Ba2Sr4TiO8 (I4/mmm)

This crystal was derived from Sr6TiO8 (Fm-3m; itself a constructed crystal) by replacing 33.3% of the Sr by Ba in an ordered pattern.

Structure relaxed by HSE06 in the program VASP. Relaxed separately: r2SCAN (VASP) and the machine-learned potential SevenNet-l3i5+D3(BJ).

Computing times, on virtual CPUs of a shared Intel Xeon server
Method | k-points | One run
HSE06 (VASP) | 2×2×2 | 5.6 min on 12 CPUs
r2SCAN (VASP) | 5×5×5 | 4.3 min on 4 CPUs
OFR2 (VASP) | 5×5×5 | 18 min on 2 CPUs
HSEsol (VASP) | 2×2×2 | 4.6 min on 8 CPUs
HSE06+BSE (VASP) | 4×4×4 | 27 min on 16 CPUs
SevenNet-l3i5+D3(BJ) | n/a | under 1 s on 1 CPU
One run is the wall time to compute the 15-atom cell from scratch, at fixed geometry with those k-points, plus any analysis of its bands, orbitals and charges, which differs between methods. Semilocal runs correct the energies, forces and stresses of HSE06 (VASP) and HSEsol (VASP) for a coarse k-mesh, and a single run's time leaves them out. The time of a method with +BSE in its name includes its semilocal bands and screening, but not the run whose gap it borrows.

A machine-learned potential finds that this structure, once disturbed, distorts and gains at least 18 meV per atom. The HSE06 k-mesh is coarse, which can put its gap about 0.05 eV off.

The crystal is tetragonal (I4/mmm). Its primitive cell in POSCAR format:
Ba2Sr4TiO8
1.0
0 5.1072 5.1072
5.1636 0 5.1072
5.1636 5.1072 0
O Ti Ba Sr
8 1 2 4
Direct
0.25 0.25 0.25
0.75 0.75 0.75
0.7957 0.2043 0.2043
0.2043 0.7957 0.7957
0.1961 0.8039 0.1961
0.8039 0.1961 0.8039
0.1961 0.1961 0.8039
0.8039 0.8039 0.1961
0 0 0
0.5 0 0
0 0.5 0.5
0.5 0 0.5
0 0.5 0
0.5 0.5 0
0 0 0.5

At 0 K, SevenNet-l3i5+D3(BJ) finds it unstable, with imaginary vibration at the zone centre (down to 109i cm⁻¹).

Band gap (eV): HSE06 gives 3.96, r2SCAN gives 2.98
Formation energy (eV/atom): HSE06 gives −2.837, r2SCAN gives −3.019, SevenNet-l3i5+D3(BJ) gives −2.793
Volume per atom (Å³): HSE06 gives 17.96, r2SCAN gives 18.08, SevenNet-l3i5+D3(BJ) gives 18.20
Bulk modulus (GPa): SevenNet-l3i5+D3(BJ) gives 86
Harmonic-mean electron mass (m_e): HSE06 gives 0.588, r2SCAN gives 0.604

In HSE06 the gap is direct; the valence edge is mainly O p. Excitons were added by the Bethe-Salpeter equation (HSE06+BSE, in VASP), on r2SCAN bands moved rigidly to the gap of HSE06. In tests, such excitons' binding energies lay 10 to 90% above those of published calculations. The ions are held still. In a polar crystal their screening weakens the real binding, at times severalfold if it is well under 1 eV. The equation's k-mesh and limited bands can put its refractive index 5% off, or 10% near the absorption edge. HSE06's gap is often 1 to 3 eV too narrow in a wide-gap crystal, and about 1 eV in a thin film, which puts the excitons too low by as much, and an index up to 15% too high. In HSE06+BSE, the lowest direct exciton's binding energy is 0.74 eV and the mean refractive index at 589 nm is 2.04. The binding energy counts from the smallest direct gap, and that exciton is dark or weak.